Relaxed point defects in BaO3 (P-421m)

Each is one defect in a periodic cell, named by the atoms that it adds and removes. Nearby atoms may have rearranged, and its site needn't be the most stable one. Unless it was free, the lattice is the bulk crystal's, which may come from another functional.

Ba in place of one O atom (Ba17O47, charge -4), loosely relaxed in r2SCAN+rVV10:
64
Lattice="5.5952 5.5952 -7.2946 5.5952 -5.5952 -7.2946 -5.5952 5.5952 -7.2946" pbc="T T T"
Ba 3.042 2.761 -18.158
O 5.904 3.136 -17.756
O 6.542 3.723 -16.546
O 3.671 4.773 -16.39
O 1.937 6.44 -16.321
O 4.444 1.694 -16.041
O 2.816 5.576 -15.541
Ba 2.748 2.739 -14.713
Ba 5.628 5.432 -14.645
Ba 5.43 -0.019 -14.496
Ba 2.78 8.393 -14.536
Ba -0.087 0.434 -14.44
O -0.044 8.534 -13.781
O 5.681 2.789 -13.595
O 0.856 9.419 -13.088
O -0.794 7.626 -12.884
O 1.653 1.507 -12.769
O 4.8 1.981 -12.782
O 6.548 3.654 -12.787
O 3.659 -0.901 -12.704
O 9.211 -0.921 -12.677
O 7.4 0.688 -12.725
O 1.842 6.32 -12.665
O 3.499 4.564 -12.636
O -1.224 1.776 -12.442
Ba 0.435 3.515 -12.29
O 8.244 -0.171 -11.903
O 2.746 5.529 -11.838
O 3.108 -0.296 -11.46
Ba 2.812 -2.748 -10.952
Ba 5.594 -0.208 -10.984
Ba 0.209 0.033 -11.023
Ba 5.595 5.526 -10.953
Ba 3.071 2.466 -10.875
Ba 8.324 2.632 -10.887
Ba -0.09 6.146 -10.525
O 5.637 -2.94 -10.254
O 5.66 2.746 -9.961
O -0.044 2.74 -9.843
O 6.58 -2.091 -9.551
O 4.706 -3.728 -9.416
O 4.838 1.831 -9.172
O 0.857 3.69 -9.159
O 6.411 3.655 -9.138
O -2.031 4.603 -9.064
O -3.772 6.302 -9.113
O -0.838 1.887 -9.001
O 3.694 4.727 -9.036
O 3.651 -0.782 -8.885
O 1.936 0.944 -8.901
O 1.987 6.46 -8.913
O -3 5.392 -8.295
O 2.844 5.55 -8.18
O 2.794 0.049 -8.093
Ba 5.58 0.171 -7.372
Ba 2.786 2.874 -7.25
Ba 2.964 -2.801 -7.218
O 5.497 -2.295 -7.226
O -0.003 2.667 -6.376
O -0.878 1.762 -5.619
O 0.848 3.498 -5.54
O 1.972 0.884 -5.336
O 3.736 -0.762 -5.239
O 2.79 0.048 -4.478

Ba in place of one O atom (Ba17O47, charge -3, atomic moments summing to 0.9 μB), loosely relaxed in r2SCAN+rVV10:
64
Lattice="5.5952 5.5952 -7.2946 5.5952 -5.5952 -7.2946 -5.5952 5.5952 -7.2946" pbc="T T T"
Ba 3.012 2.751 -18.143
O 5.897 3.122 -17.741
O 6.544 3.712 -16.536
O 1.933 6.428 -16.357
O 3.658 4.745 -16.336
O 4.428 1.7 -16.051
O 2.788 5.579 -15.534
Ba 2.768 2.713 -14.678
Ba 5.647 5.431 -14.631
Ba 2.763 8.361 -14.558
Ba 5.489 0.001 -14.534
O -0.018 3.229 -14.505
O -0.029 8.517 -13.775
O 5.665 2.777 -13.582
O 0.861 9.408 -13.068
O -0.787 7.606 -12.891
O 4.778 1.971 -12.763
O 6.539 3.64 -12.782
O 3.695 -0.93 -12.713
O 9.185 -0.933 -12.67
O 7.415 0.718 -12.713
O 1.706 1.387 -12.62
O 3.521 4.588 -12.641
O 1.824 6.306 -12.646
O -1.195 1.772 -12.444
Ba 0.45 3.493 -12.273
O 8.24 -0.159 -11.893
O 2.755 5.535 -11.833
O 2.993 -0.162 -11.741
Ba 2.783 -2.73 -10.957
Ba 5.595 -0.158 -10.992
Ba 0.092 0.021 -10.966
Ba 8.325 2.658 -10.9
Ba 5.613 5.567 -10.942
Ba 3.099 2.612 -10.78
Ba -0.117 6.147 -10.537
O 5.617 -2.897 -10.253
O 5.677 2.753 -9.954
O -0.054 2.745 -9.83
O 6.55 -2.039 -9.549
O 4.689 -3.702 -9.42
O 4.847 1.845 -9.157
O 0.868 3.679 -9.153
O 6.415 3.673 -9.14
O -3.776 6.3 -9.081
O 3.675 -0.803 -9.032
O -0.836 1.883 -8.987
O -2.031 4.611 -9.033
O 3.701 4.735 -9
O 1.97 0.923 -8.939
O 1.999 6.475 -8.941
O -2.996 5.394 -8.261
O 2.83 0.007 -8.186
O 2.825 5.562 -8.177
Ba 5.585 0.119 -7.399
Ba 5.486 -5.224 -7.157
Ba 2.99 -2.8 -7.227
Ba 2.772 2.854 -7.199
O -0.019 2.687 -6.369
O -0.889 1.781 -5.612
O 0.824 3.521 -5.528
O 1.988 0.866 -5.356
O 3.754 -0.78 -5.266
O 2.815 0.032 -4.502

Ba in place of one O atom (Ba17O47, charge -5, atomic moments summing to 0.9 μB), loosely relaxed in r2SCAN+rVV10:
64
Lattice="5.5952 5.5952 -7.2946 5.5952 -5.5952 -7.2946 -5.5952 5.5952 -7.2946" pbc="T T T"
Ba 3.011 2.767 -18.181
O 5.896 3.122 -17.751
O 6.524 3.705 -16.529
O 3.674 4.778 -16.373
O 1.95 6.468 -16.352
O 4.4 1.677 -16.093
O 2.809 5.603 -15.55
Ba 2.753 2.726 -14.706
Ba 5.635 5.452 -14.638
Ba 5.442 0.012 -14.544
O 0.03 3.186 -14.544
Ba 2.754 8.389 -14.548
Ba -0.106 0.408 -14.411
O -0.045 8.523 -13.796
O 5.689 2.797 -13.622
O 0.851 9.396 -13.075
O -0.807 7.611 -12.921
O 1.72 1.406 -12.766
O 4.806 1.991 -12.807
O 6.545 3.665 -12.811
O 3.677 -0.907 -12.684
O 9.183 -0.933 -12.695
O 7.42 0.73 -12.743
O 1.846 6.306 -12.663
O 3.524 4.569 -12.619
O -1.166 1.725 -12.393
Ba 0.537 3.461 -12.29
O 8.235 -0.159 -11.922
O 2.752 5.529 -11.827
O 3.137 -0.319 -11.424
Ba 5.632 -0.171 -10.997
Ba 0.204 0.009 -11.005
Ba 8.371 2.779 -10.95
Ba 2.789 -2.766 -10.931
Ba 3.112 2.424 -10.866
Ba 5.607 5.566 -10.933
Ba -0.201 6.116 -10.611
O 5.617 -2.904 -10.256
O 5.676 2.726 -9.95
O -0.039 2.734 -9.842
O 6.559 -2.043 -9.565
O 4.697 -3.711 -9.413
O 0.858 3.689 -9.161
O 4.85 1.83 -9.134
O 6.418 3.658 -9.15
O -0.843 1.893 -9
O -2.052 4.609 -9.026
O 3.678 4.717 -9.042
O -3.809 6.298 -9
O 3.655 -0.8 -8.878
O 1.946 0.927 -8.906
O 1.963 6.458 -8.943
O -3.003 5.397 -8.218
O 2.818 5.55 -8.199
O 2.8 0.039 -8.086
Ba 5.582 0.087 -7.356
Ba 3.053 -2.798 -7.171
Ba 2.764 2.871 -7.229
O -0.047 2.705 -6.39
O -0.92 1.801 -5.626
O 0.8 3.559 -5.574
O 1.832 0.992 -5.361
O 4.005 -0.955 -5.321
O 2.548 0.251 -4.36

O in place of one Ba atom (Ba15O49, charge -2), loosely relaxed in r2SCAN+rVV10:
64
Lattice="5.5952 5.5952 -7.2946 5.5952 -5.5952 -7.2946 -5.5952 5.5952 -7.2946" pbc="T T T"
Ba 5.535 5.552 -18.45
O 5.564 2.786 -17.296
O 4.71 1.924 -16.489
O 6.421 3.668 -16.511
O 3.61 4.704 -16.371
O 1.926 6.469 -16.328
O 2.778 5.571 -15.548
Ba 2.679 2.7 -14.664
Ba 8.469 2.671 -14.6
Ba 5.567 5.597 -14.607
Ba 2.612 8.542 -14.596
O 1.431 0.492 -13.677
O 5.571 2.768 -13.685
O -0.068 2.853 -13.592
O -0.061 8.361 -13.556
O 4.685 1.917 -12.883
O 6.447 3.611 -12.884
O 0.856 3.711 -12.853
O -0.941 7.411 -12.856
O 9.143 -0.901 -12.683
O 3.562 -0.825 -12.715
O 7.475 0.848 -12.701
O -0.882 2.07 -12.714
O 3.667 4.722 -12.696
O 1.934 6.44 -12.737
O 1.789 1.126 -12.585
O 0.801 9.041 -12.644
O 8.318 -0.026 -11.883
O 2.795 5.595 -11.919
O 3.006 -0.124 -11.666
Ba 8.39 2.781 -10.969
Ba -0.011 5.579 -10.966
Ba 5.605 -0.006 -10.944
Ba 2.811 2.834 -10.923
Ba 2.763 8.371 -10.937
Ba 5.579 5.599 -10.746
O 5.562 -2.757 -10.053
O 5.587 2.743 -10.048
O 0.008 2.771 -10.005
O 6.454 3.584 -9.258
O -3.506 6.406 -9.277
O 4.702 -3.591 -9.244
O 6.445 -1.921 -9.238
O -0.868 1.903 -9.229
O 4.718 1.904 -9.219
O 0.856 3.64 -9.189
O 3.551 4.755 -9.17
O -1.84 4.663 -9.147
O 1.841 6.456 -9.086
O 3.641 -0.89 -8.981
O 1.952 0.876 -9.044
O -2.747 5.553 -8.413
O 2.77 5.606 -8.323
O 2.785 0.015 -8.213
Ba 5.572 -0.002 -7.319
Ba 2.875 2.903 -7.323
Ba -0.023 5.582 -7.328
O -0.057 2.807 -6.399
O -0.944 1.977 -5.603
O 0.824 3.65 -5.593
O 3.619 -0.874 -5.445
O 1.876 0.842 -5.414
O 2.759 -0.022 -4.635
Ba 2.771 2.761 -3.691

O in place of one Ba atom (Ba15O49, charge -4), loosely relaxed in r2SCAN+rVV10:
64
Lattice="5.5952 5.5952 -7.2946 5.5952 -5.5952 -7.2946 -5.5952 5.5952 -7.2946" pbc="T T T"
O 5.54 2.846 -17.299
O 4.618 2.022 -16.522
O 6.416 3.699 -16.504
O 3.683 4.716 -16.262
O 1.946 6.435 -16.247
O 2.813 5.564 -15.454
Ba 5.339 0.03 -14.573
Ba 8.607 2.385 -14.61
Ba 2.701 2.753 -14.606
Ba 2.664 8.457 -14.573
O 5.616 2.767 -13.676
O 0.079 2.798 -13.577
O -0.009 8.405 -13.538
O 6.569 3.567 -12.928
O 4.71 1.988 -12.82
O 0.896 3.767 -12.832
O -0.88 7.483 -12.801
O 2.044 0.852 -12.69
O -0.725 1.995 -12.705
O 3.685 4.748 -12.749
O 1.903 6.444 -12.742
O 0.877 9.138 -12.674
O 3.64 -0.954 -12.568
O 9.222 -0.829 -12.49
O 7.509 0.851 -12.477
O 2.813 5.592 -11.951
O 2.825 0.001 -11.818
O 8.356 -0.011 -11.664
Ba 0.081 0.003 -11.093
Ba -2.688 2.761 -10.968
Ba 5.567 -0.023 -10.924
Ba 2.825 2.826 -10.943
Ba 0.003 5.616 -10.889
Ba 2.751 8.279 -10.872
O 5.651 -2.646 -10.09
O 5.716 2.602 -10.076
O 0.009 2.756 -9.993
O 3.728 4.566 -9.517
O 4.827 -3.547 -9.317
O 6.623 3.42 -9.315
O 6.514 -1.838 -9.219
O -0.85 1.88 -9.191
O 4.788 1.859 -9.218
O 0.819 3.665 -9.199
O -3.543 6.508 -9.162
O -1.947 4.706 -9.099
O 1.671 6.517 -9.068
O 3.605 -0.943 -9.022
O 2.03 0.928 -9.022
O 4.565 5.127 -8.436
O -2.89 5.549 -8.333
O 2.82 0.006 -8.222
O 2.076 5.752 -7.873
Ba 3.055 3.342 -7.418
Ba 0.106 0.024 -7.26
Ba 5.495 0.012 -7.296
O -0.053 2.814 -6.386
O -0.903 1.96 -5.556
O 0.835 3.677 -5.614
O 3.694 -0.896 -5.405
O 1.967 0.826 -5.408
O 2.821 -0.033 -4.606
Ba 2.748 2.773 -3.714
Ba 0.085 -0.066 -3.404

O in place of one Ba atom (Ba15O49, charge -1, atomic moments summing to 0.9 μB), loosely relaxed in r2SCAN+rVV10:
64
Lattice="5.5952 5.5952 -7.2946 5.5952 -5.5952 -7.2946 -5.5952 5.5952 -7.2946" pbc="T T T"
Ba 5.53 5.555 -18.356
O 5.576 2.805 -17.31
O 4.719 1.94 -16.516
O 6.436 3.664 -16.507
O 3.641 4.729 -16.375
O 1.932 6.46 -16.334
O 2.798 5.584 -15.552
Ba 2.724 2.761 -14.72
Ba 8.431 2.686 -14.629
Ba 2.698 8.477 -14.636
O 1.217 0.51 -13.713
O 5.546 2.759 -13.675
O -0.106 2.885 -13.574
O -0.01 8.369 -13.557
O 4.661 1.9 -12.877
O 6.419 3.594 -12.867
O 0.852 3.685 -12.862
O 1.911 6.43 -12.757
O -0.912 7.486 -12.83
O 3.622 -0.885 -12.705
O 9.172 -0.897 -12.663
O 7.501 0.853 -12.711
O 1.681 1.165 -12.703
O -0.89 2.073 -12.74
O 3.654 4.722 -12.689
O 0.821 9.119 -12.717
O 8.341 -0.014 -11.881
O 2.769 5.587 -11.925
O 3.035 -0.244 -11.665
Ba 8.38 2.806 -10.965
Ba -0.033 5.569 -10.969
Ba 5.634 -0.018 -10.931
Ba 2.802 2.804 -10.93
Ba 2.773 8.31 -10.931
O 5.568 -2.757 -10.025
O 5.589 2.747 -10.033
O -0.004 2.764 -10.018
O 4.709 -3.59 -9.219
O 6.45 -1.916 -9.215
O -0.879 1.912 -9.227
O 4.713 1.902 -9.22
O 0.848 3.63 -9.216
O 6.46 3.573 -9.23
O 3.529 4.738 -9.204
O -3.498 6.421 -9.228
O 1.949 0.877 -9.05
O -1.847 4.681 -9.1
O 1.833 6.441 -9.089
O 3.633 -0.889 -8.999
O -2.74 5.575 -8.356
O 2.773 5.594 -8.339
O 2.783 0.012 -8.223
Ba 0.006 0.017 -7.283
Ba 5.557 0.006 -7.319
Ba 2.864 2.915 -7.332
Ba -0.006 5.578 -7.327
O -0.037 2.794 -6.386
O -0.918 1.971 -5.579
O 0.832 3.652 -5.593
O 3.626 -0.876 -5.451
O 1.889 0.835 -5.406
O 2.771 -0.025 -4.63
Ba 2.744 2.748 -3.688
Ba 0 0.014 -3.414

O in place of one Ba atom (Ba15O49, charge -3, atomic moments summing to 0.9 μB), loosely relaxed in r2SCAN+rVV10:
64
Lattice="5.5952 5.5952 -7.2946 5.5952 -5.5952 -7.2946 -5.5952 5.5952 -7.2946" pbc="T T T"
O 5.567 2.779 -17.293
O 4.712 1.927 -16.471
O 6.433 3.662 -16.525
O 3.616 4.712 -16.385
O 1.939 6.482 -16.312
O 2.79 5.57 -15.546
Ba 2.628 2.69 -14.697
Ba 8.455 2.661 -14.582
Ba 5.568 5.569 -14.633
O 1.219 0.527 -13.746
O 5.582 2.782 -13.694
O -0.109 2.944 -13.579
O -0.064 8.359 -13.556
O 4.68 1.934 -12.912
O 6.456 3.612 -12.875
O -0.952 7.414 -12.859
O 1.687 1.294 -12.755
O 0.818 3.807 -12.843
O 3.653 -0.882 -12.698
O 9.172 -0.882 -12.691
O 7.464 0.826 -12.693
O -0.914 2.139 -12.703
O 3.657 4.694 -12.697
O 1.963 6.458 -12.729
O 0.808 9.016 -12.641
O 8.332 -0.029 -11.879
O 2.802 5.582 -11.917
O 3.033 -0.255 -11.515
Ba 0.071 -0.02 -11.25
Ba 2.818 -2.779 -10.96
Ba 5.53 -0.044 -10.97
Ba 2.793 2.737 -10.983
Ba 8.39 2.766 -10.953
Ba 0.001 5.596 -10.961
Ba 5.569 5.572 -10.777
O 5.57 -2.781 -10.049
O 5.593 2.742 -10.048
O 0.014 2.769 -10.015
O -3.509 6.407 -9.322
O 4.714 -3.606 -9.226
O 6.438 -1.916 -9.25
O -0.851 1.891 -9.239
O 4.717 1.911 -9.224
O 0.864 3.636 -9.199
O 6.454 3.585 -9.246
O 3.536 4.734 -9.206
O -1.839 4.67 -9.139
O 1.83 6.439 -9.061
O 1.968 0.866 -9.008
O 3.654 -0.907 -8.854
O -2.777 5.561 -8.43
O 2.772 5.578 -8.33
O 2.786 0.02 -8.136
Ba 5.588 0.03 -7.299
Ba 2.877 2.905 -7.333
Ba -2.95 2.987 -7.254
Ba -0.068 5.566 -7.281
O -0.026 2.78 -6.407
O -0.897 1.924 -5.619
O 0.868 3.615 -5.6
O 3.613 -0.866 -5.411
O 1.87 0.853 -5.392
O 2.752 -0.011 -4.608
Ba 2.799 2.784 -3.703
